Relaxed structures: amorphous Zn50Ge26Si24 oxide

A learned potential made each cell by melting and quenching, and DFT then relaxed it at 0 K.

A cell of the glass, with its volume free (Ge10O60Si10Zn20), relaxed in r2SCAN+rVV10:
100
Lattice="10.7739 0 0 0 10.7739 0 0 0 10.7739" pbc="T T T"
O 8.097 3.241 0.111
O 10.151 6.127 0.061
O 6.475 10.33 0.16
O 1.819 1.134 0.265
Si 4.013 6.016 0.335
Si 9.62 9.98 0.661
O 4.506 7.519 0.837
O 0.454 9.724 0.822
Zn 7.397 1.091 0.874
O 5.127 4.905 0.92
O 2.537 5.718 0.904
Zn 6.8 8.549 0.885
O 3.175 9.749 0.919
Si 1.789 10.563 1.149
O 9.278 0.7 1.235
Zn 1.686 4.031 1.303
Zn 9.23 4.198 1.54
Zn 0.649 6.613 1.518
O 8.764 8.879 1.489
O 6.27 2.224 1.957
Ge 3.505 8.225 2.103
O 2.89 2.911 2.224
O 0.225 4.756 2.409
O 1.817 7.98 2.398
O 8.191 5.611 2.462
Zn 6.212 5.851 2.521
Zn 4.656 3.343 2.586
O 1.791 0.266 2.741
O 6.591 7.813 2.696
O 8.653 2.893 2.955
Zn 9.819 1.347 3.146
O 10.167 7.251 3.146
Si 7.082 2.792 3.305
O 4.121 9.427 3.334
O 4.342 6.903 3.36
Zn 8.556 8.826 3.434
Ge 2.303 1.841 3.526
O 0.634 2.548 3.613
O 6.145 4.111 3.609
Si 9.047 6.184 3.708
Ge 5.52 8.417 4.001
Zn 1.07 7.181 4.066
O 6.703 9.85 4.098
O 9.568 10.436 4.112
O 4.08 1.818 4.155
Ge 0.547 4.296 4.278
Zn 2.416 9.898 4.343
O 1.917 5.495 4.37
O 7.036 1.702 4.511
O 9.736 5.062 4.708
O 8.216 7.149 4.759
Zn 3.712 6.349 5.073
Si 6.836 0.269 5.196
O 2.089 1.004 5.178
O 1.749 8.465 5.319
O 5.067 7.989 5.637
Ge 3.896 1.096 5.809
Si 9.548 10.651 5.753
O 1.002 3.727 5.97
O 5.508 0.328 6.116
O 10.055 1.308 6.133
O 7.981 10.568 6.228
Zn 9.103 6.795 6.417
O 10.252 9.351 6.431
O 3.297 10.248 6.527
Zn 0.943 1.936 6.595
O 0.271 6.868 6.566
Si 0.767 8.395 6.632
O 3.562 5.539 6.785
O 3.895 2.328 7.033
Zn 1.532 5.26 6.966
Zn 5.077 9.282 7.108
O 6.151 6.404 7.767
O 1.572 8.901 7.949
Si 2.559 10.194 8.021
Ge 4.683 5.552 8.107
O 1.741 0.828 8.232
O 8.598 7.203 8.168
O 6.577 8.985 8.257
Si 7.05 7.462 8.616
O 5.21 3.969 8.737
O 9.407 4.194 8.653
Ge 4.063 2.593 8.754
O 1.235 5.657 8.778
O 7.556 1.576 8.877
O 3.862 9.962 8.912
Zn 7.601 10.444 9.062
O 10.281 1.592 9.212
O 2.45 3.144 9.193
Ge 8.842 2.636 9.336
O 3.988 6.253 9.517
Ge 10.726 4.954 9.604
Ge 1.151 2.01 9.681
O 9.229 9.613 9.888
O 4.825 1.827 10.127
Zn 9.196 7.613 10.074
O 7.144 7.271 10.231
Zn 4.625 10.627 10.535
Zn 6.092 3.4 10.686
O 0.419 3.525 10.661

A cell of the glass, with its volume free (Ge11O60Si9Zn20), relaxed in r2SCAN+rVV10:
100
Lattice="10.7961 0 0 0 10.7961 0 0 0 10.7961" pbc="T T T"
Ge 10.294 6.404 0.029
O 5.985 9.864 0.006
Si 7.198 8.819 0.12
O 6.567 7.307 0.184
O 3.243 4.048 0.262
Zn 7.147 5.357 0.337
Si 2.502 5.497 0.363
O 5.803 1.649 0.48
O 1.345 9.684 0.561
Si 1.945 0.384 0.655
O 3.513 0.588 1.009
O 7.414 3.284 1.034
Ge 9.909 1.188 1.631
O 10.104 7.152 1.588
O 7.922 9.006 1.602
O 1.002 1.259 1.678
Zn 5.349 7.439 1.682
O 8.076 0.975 1.794
Zn 0.02 8.988 1.757
O 2.729 5.88 1.919
O 5.678 5.388 1.99
Zn 4.001 4.279 2.144
Ge 6.492 1.901 2.243
O 9.956 2.914 2.272
O 4.042 8.395 2.501
O 9.876 10.471 2.632
O 4.929 2.626 2.814
Ge 7.862 10.289 2.838
O 6.137 0.155 2.898
Zn 8.764 7.201 2.937
O 8.089 5.155 3.036
Zn 1.024 2.629 3.126
Zn 2.668 7.287 3.222
O 1.171 8.529 3.187
O 6.866 7.295 3.314
Ge 8.694 3.545 3.408
Si 6.517 5.711 3.387
Zn 4.487 10.002 3.366
O 2.629 3.485 3.459
O 7.359 2.508 3.727
O 3.057 0.585 3.805
Ge 3.692 2.197 4.039
O 0.119 1.571 4.48
O 9.803 7.64 4.549
O 8.198 9.981 4.54
Si 0.566 8.16 4.643
O 5.781 5.253 4.715
O 9.569 3.805 4.89
Zn 9.966 10.723 4.893
O 1.645 7.051 5.117
O 4.403 9.566 5.293
Zn 2.398 10.467 5.387
O 0.627 9.564 5.506
Si 10.233 2.507 5.639
O 3.939 2.462 5.72
Zn 8.421 8.318 5.727
Zn 5.557 6.506 6.143
O 6.58 8.197 6.093
O 9.219 1.48 6.371
O 0.734 3.082 6.396
Si 5.57 9.432 6.409
Zn 3.947 4.128 6.693
O 6.198 0.093 6.85
O 3.708 6.018 6.872
Zn 1.854 6.67 6.987
O 2.922 0.225 7.177
Zn 4.705 1.415 7.192
Zn 7.633 1.399 7.417
O 5.694 3.327 7.359
O 9.348 7.854 7.465
O 8.137 4.428 7.594
O 4.772 8.763 7.73
O 0.413 5.517 7.847
Ge 0.901 3.837 7.949
Zn 9.248 5.878 8.007
O 6.06 5.966 8.049
Si 6.619 4.428 8.098
O 2.036 8.31 8.122
Ge 3.229 9.583 8.085
O 2.612 3.726 8.242
O 10.473 10.438 8.41
Zn 4.357 6.635 8.659
Ge 9.745 8.87 8.829
O 10.627 2.784 8.915
O 4.536 1.389 9.171
O 7.604 1.783 9.265
Ge 0.002 1.109 9.372
Zn 3.232 2.686 9.721
O 6.381 4.067 9.744
O 8.27 9.075 9.743
O 3.527 9.768 9.817
O 0.006 7.861 9.873
O 1.703 1.129 9.969
O 8.885 5.722 10.119
O 3.173 6.66 10.196
Zn 2.055 8.3 10.169
Si 6.882 2.609 10.401
Ge 4.721 0.237 10.507
O 9.783 0.797 10.734
O 0.908 5.363 10.793

A cell of the glass, with its volume free (Ge10O60Si10Zn20), relaxed in r2SCAN+rVV10:
100
Lattice="10.6076 0 0 0 10.6076 0 0 0 10.6076" pbc="T T T"
O 7.976 3.617 0.072
O 5.372 3.347 0.231
O 0.035 4.394 0.239
Zn 4.954 8.876 0.237
Zn 2.622 0.385 0.63
Zn 5.385 1.402 0.595
Zn 7.548 6.72 0.643
O 3.056 8.356 0.693
Zn 0.259 9.235 0.882
Ge 7.636 9.831 0.904
O 2.802 5.685 1.02
O 2.48 2.353 1.135
O 7.171 0.872 1.307
O 0.698 7.284 1.318
Zn 1.576 4.052 1.408
Zn 4.483 4.733 1.423
O 6.512 8.508 1.419
Si 2.357 7.158 1.529
O 9.128 9.402 1.729
O 6.182 5.544 1.836
O 1.212 10.42 2.091
O 4.178 0.707 2.171
Zn 8.143 2.291 2.261
O 8.315 6.679 2.522
O 10.027 1.936 2.604
Ge 3.298 2.167 2.755
O 8.858 4.208 2.783
O 3.644 3.878 2.94
Zn 10.223 6.24 2.935
Ge 7.358 5.039 3.048
Si 0.52 0.852 3.103
O 2.593 7.398 3.132
O 0.942 4.817 3.209
Zn 6.781 7.837 3.308
O 6.681 3.174 3.4
O 1.751 1.802 3.701
O 4.953 8.488 3.77
Zn 9.467 9.091 3.788
Zn 10.31 3.492 3.891
Zn 4.533 10.431 3.913
Si 3.754 7.522 4.246
O 10.406 0.098 4.37
O 4.262 1.875 4.434
Zn 2.499 4.597 4.408
O 6.388 0.547 4.455
O 4.219 5.974 4.517
O 10.331 7.481 4.513
O 6.831 5.822 4.592
O 7.738 8.83 4.67
Ge 5.918 2.409 4.801
O 3.012 10.502 5.337
Si 5.492 5.482 5.456
Zn 2.517 1.693 5.641
O 9.918 3.015 5.718
O 5.242 3.92 5.693
O 3.271 7.988 5.694
Ge 7.155 10.131 5.671
O 2.293 3.502 5.95
Si 0.259 7.557 6.042
Zn 10.147 0.982 6.113
O 6.981 2.192 6.253
O 1.272 6.29 6.325
O 0.987 8.988 6.28
Si 2.568 9.308 6.31
O 8.558 10.572 6.68
O 5.384 6.252 6.837
Zn 3.747 3.598 7.218
Ge 9.845 3.962 7.179
O 9.753 7.615 7.218
O 6.246 9.889 7.215
O 8.684 5.294 7.261
O 0.813 1.075 7.553
O 4.706 1.912 7.626
Si 6.308 2.268 7.725
Si 1.757 5.701 7.815
O 3.049 9.568 7.813
O 7.315 7.509 7.967
O 0.631 4.534 8.086
O 3.246 5.197 8.053
Si 8.723 6.725 8.073
Zn 4.566 0.028 8.271
O 9.226 2.87 8.393
O 6.425 3.733 8.394
Ge 5.776 6.795 8.433
Ge 7.755 10.301 8.383
O 7.03 1.276 8.788
O 1.438 6.877 8.924
Ge 0.219 0.492 9.074
O 9.381 10.091 9.1
O 4.663 7.831 9.193
Zn 2.621 8.367 9.29
O 8.987 6.628 9.698
O 6.337 5.719 9.831
O 7.1 9.464 9.85
Si 6.545 4.063 9.976
O 1.302 10.01 9.987
Ge 9.639 3.19 10.079
O 4.383 0.071 10.206
Zn 0.187 6.235 10.26
O 10.416 1.648 10.399

A cell of the glass, with its volume free (Ge11O60Si9Zn20), relaxed in r2SCAN+rVV10:
100
Lattice="10.7991 0 0 0 10.7991 0 0 0 10.7991" pbc="T T T"
O 3.318 1.798 0
O 4.493 6.62 0.116
Si 9.346 8.183 0.107
O 4.238 9.267 0.108
Si 9.191 5.07 0.296
O 2.073 7.54 0.316
Zn 6.207 9.688 0.315
O 8.765 6.662 0.357
Zn 1.453 5.584 0.694
Zn 1.246 9.343 0.788
Ge 4.502 5.281 1.289
O 10.333 8.6 1.314
O 7.119 2.426 1.396
O 6.271 5.458 1.438
O 2.902 4.6 1.634
Zn 2.519 1.526 1.801
O 8.991 4.52 1.823
O 6.879 10.492 2.005
O 1.896 10.542 2.224
Ge 7.676 1.179 2.475
Zn 7.06 4.062 2.456
O 0.464 5.756 2.642
O 1.094 2.583 2.723
O 4.274 1.036 2.999
O 9.344 1.529 2.976
Zn 0.183 7.711 2.957
O 4.336 6.132 3.079
Zn 5.216 10.178 3.166
O 5.112 3.657 3.304
Zn 1.749 4.399 3.299
Ge 9.567 5.33 3.33
O 2.122 8.227 3.345
O 9.144 7.029 3.568
Si 10.576 2.39 3.677
Si 1.807 9.806 3.679
O 5.556 8.527 3.861
O 0.177 9.673 4.009
O 6.806 1.512 4.051
Ge 5.09 2.059 4.144
O 7.776 4.839 4.131
Si 4.419 4.926 4.133
Zn 7.398 7.987 4.129
O 10.2 3.913 4.204
Zn 3.799 7.793 4.249
O 8.323 9.622 4.62
O 3.015 4.499 4.801
O 2.684 10.4 4.867
O 0.276 1.727 5.074
O 5.462 5.262 5.326
Ge 9.9 9.427 5.367
Si 7.08 5.287 5.521
Zn 7.654 0.342 5.605
O 4.713 2.443 5.781
O 7.439 6.831 5.902
O 3.046 7.822 6.115
O 10.231 7.916 6.149
O 8.562 1.945 6.243
O 6.04 0.153 6.528
O 9.801 10.647 6.607
Ge 10.372 1.587 6.679
Zn 3.84 3.948 6.69
Zn 2.613 9.784 6.661
O 7.417 4.448 6.84
O 5.34 8.141 7.112
Si 3.968 7.304 7.333
O 3.93 5.687 7.473
Zn 5.163 1.565 7.565
Ge 8.112 3.032 7.569
O 1.011 1.22 7.681
Ge 7.579 7.254 7.677
O 7.609 9.029 7.673
O 9.874 3.228 7.818
O 1.007 9.26 7.79
Ge 5.741 9.742 7.765
Ge 10.693 7.749 7.888
O 0.867 6.278 7.976
O 3.98 10.443 7.968
O 9.175 6.598 8.091
O 3.975 2.837 8.397
Zn 10.356 4.943 8.524
O 6.902 2.322 8.584
Zn 2.463 5.7 8.748
O 6.436 6.602 8.774
O 3.363 7.721 8.841
Ge 0.483 10.698 8.794
Zn 8.207 10.252 9.136
O 9.719 0.492 9.253
O 6.213 10.513 9.324
O 10.247 8.408 9.546
Zn 3.485 0.069 9.81
O 2.366 4.258 9.896
Si 3.583 3.188 9.956
O 8.104 4.395 10.116
O 1.584 10.557 10.141
Zn 6.69 3.044 10.381
O 10.675 4.985 10.505
Zn 6.745 6.091 10.488
Si 3.536 7.85 10.484
O 4.888 3.907 10.71
O 7.988 9.018 10.715

A cell of the glass, with its volume free (Ge10O60Si10Zn20), relaxed in r2SCAN+rVV10:
100
Lattice="10.7933 0 0 0 10.7933 0 0 0 10.7933" pbc="T T T"
O 6.445 0.334 0.148
O 4.568 6.766 0.183
O 3.659 1.321 0.284
O 7.907 5.653 0.446
Ge 1.069 8.268 0.41
Zn 10.499 3.175 0.458
O 1.562 3.08 0.581
O 10.314 7.565 0.817
Ge 5.208 1.363 0.942
O 1.632 9.835 1.12
O 10.522 1.194 1.218
O 5.908 2.996 1.421
Zn 9.516 5.978 1.456
Zn 7.884 3.139 1.576
O 4.207 9.221 1.614
Ge 3.841 7.549 1.682
O 8.814 9.951 1.664
O 2.094 7.229 1.759
O 9.573 4.033 2.002
Si 2.103 3.103 2.084
O 3.56 3.879 2.119
Si 9.484 0.527 2.247
Zn 7.054 10.599 2.347
O 5.344 0.743 2.553
O 8.234 1.485 2.594
Si 5.036 3.627 2.708
O 2.234 1.671 2.902
Zn 1.598 10.587 2.945
O 5.896 4.976 3.003
O 1.2 4.023 3.115
O 4.47 7.101 3.245
O 10.331 6.121 3.407
Zn 4.503 10.015 3.367
Zn 1.245 7.067 3.606
O 10.296 0.168 3.666
Ge 10.297 4.293 3.654
O 6.301 9.479 3.767
Si 5.684 6.279 3.952
O 7.106 7.076 4.008
O 4.897 2.834 4.115
O 0.875 8.921 4.076
O 8.666 4.269 4.479
O 3.07 10.549 4.524
Zn 3.118 1.932 4.625
Zn 8.803 6.353 4.595
O 9.054 8.69 4.637
Si 10.388 9.67 4.729
Ge 7.3 8.784 4.974
O 2.123 6.253 5.175
O 0.129 3.983 5.447
O 5.186 5.917 5.448
Zn 4.799 4.012 5.614
O 2.913 3.522 5.828
Ge 1.651 4.704 5.894
O 7.398 10.408 5.978
Ge 3.093 10.177 6.259
O 10.546 10.203 6.255
Zn 9.105 4.157 6.358
O 9.226 6.205 6.505
O 6.944 7.888 6.503
O 4.804 9.8 6.498
O 2.685 1.032 6.726
O 5.689 1.484 6.815
Zn 2.714 7.07 6.873
Si 6.084 10.708 6.92
O 2.156 8.909 6.992
O 5.701 4.07 7.314
Zn 5.747 6.084 7.375
Zn 8.89 10.489 7.366
O 1.487 5.462 7.539
Ge 8.33 7.321 7.499
Si 5.553 2.623 7.998
Zn 0.502 9.349 8.018
O 8.754 3.619 8.095
O 9.252 8.639 8.114
O 4.114 6.775 8.247
Ge 2.56 1.704 8.397
O 6.684 10.362 8.383
O 1.316 2.928 8.483
O 7.331 6.337 8.611
O 9.13 0.993 8.7
O 4.102 2.455 8.686
O 6.708 2.329 9.074
Si 8.357 2.342 9.051
Ge 1.348 4.571 9.127
O 1.957 0.289 9.212
Zn 8.699 4.98 9.588
Si 3.441 6.63 9.722
O 4.658 9.447 9.68
O 2.807 5.15 9.908
O 2.261 7.75 9.936
O 0.101 9.35 9.933
Si 6.166 9.885 9.869
O 10.67 4.95 9.958
O 7.188 8.711 10.384
O 8.703 2.904 10.54
Zn 0.624 0.383 10.59
Zn 6.655 6.866 10.55
Zn 3.303 10.234 10.749
Zn 9.099 8.957 10.752

A cell of the glass, with its volume free (Ge10O60Si10Zn20), relaxed in r2SCAN+rVV10:
100
Lattice="10.813 0 0 0 10.813 0 0 0 10.813" pbc="T T T"
O 3.528 10.477 0.144
Ge 9.425 3.349 0.227
Ge 10.241 9.291 0.357
Si 1.579 7.128 0.735
Si 7.185 8.51 0.711
O 8.394 9.668 0.728
O 8.06 7.149 0.793
Si 5.666 3.006 0.902
Zn 2.233 3.894 0.996
Zn 0.388 1.143 1.126
O 9.015 4.779 1.084
O 0.22 7.92 1.101
O 9.457 1.935 1.221
O 5.086 4.546 1.156
O 1.211 5.64 1.36
Ge 3.429 0.789 1.466
Zn 4.336 9.004 1.452
O 2.795 7.827 1.57
O 2.042 1.867 1.674
O 4.727 1.917 1.672
Zn 8.498 0.416 1.865
O 6.972 2.891 1.899
Si 8.44 6.026 1.916
O 6.178 8.641 1.978
O 10.411 10.284 2.166
O 2.905 4.16 2.791
Ge 4.515 4.793 2.792
O 3.608 10.439 2.777
Ge 0.485 5.517 3.022
O 7.253 5.965 3.008
O 9.706 6.32 2.96
O 0.283 3.8 3.23
O 4.463 6.447 3.371
O 7.804 0.973 3.512
Zn 2.335 8.174 3.459
Zn 1.825 2.674 3.697
Ge 6.855 2.791 3.717
Zn 6.512 7.655 3.826
Si 0.04 10.398 3.753
O 0.217 1.179 3.954
O 5.414 3.887 4.021
O 1.383 6.582 4.043
Zn 9.828 2.633 4.295
O 1.406 9.677 4.311
O 8.216 3.681 4.384
Zn 3.103 0.216 4.515
O 5.83 9.552 4.451
O 9.637 9.664 4.499
Ge 6.797 0.143 4.735
Zn 8.606 5.762 4.713
O 5.976 1.683 4.961
Si 4.192 6.475 5.03
O 2.886 2.048 5.125
O 8.081 7.683 5.134
O 3.46 7.937 5.15
Zn 4.254 3.397 5.642
O 3.334 5.215 5.571
O 10.474 5.266 5.6
O 5.684 6.539 5.616
Si 8.786 9.012 5.706
Zn 1.505 5.977 5.957
Zn 4.828 9.126 6.072
O 7.836 10.385 6.073
O 10.016 2.455 6.31
O 3.37 10.395 6.326
Zn 1.913 9.073 6.476
Ge 10.238 4.089 6.868
O 9.683 8.697 6.987
Zn 3.113 1.348 7.126
Zn 8.754 1.276 7.247
O 1.935 7.256 7.349
O 7.303 2.543 7.541
O 4.323 2.872 7.503
O 5.874 8.426 7.54
O 8.829 4.78 7.633
Zn 5.844 6.465 7.562
O 0.919 4.192 7.83
O 0.971 9.795 7.998
Si 10.19 9.565 8.3
Zn 5.746 1.808 8.427
Si 7.67 3.906 8.372
O 9.351 0.095 8.504
O 6.422 4.91 8.523
O 4.077 6.14 8.543
O 5.04 0.113 8.591
O 1.884 1.525 8.648
Si 2.855 7.173 8.689
Ge 5.214 9.272 8.917
Zn 4.508 4.239 8.989
O 3.504 8.686 9
Ge 1.491 3.141 9.136
Zn 2.126 10.462 9.471
O 9.917 8.577 9.578
O 8.369 3.266 9.702
O 2.828 3.865 10.001
O 1.922 6.898 10.001
O 5.689 2.803 10.147
O 6.177 8.666 10.264
O 0.328 3.266 10.524
O 0.546 10.554 10.662
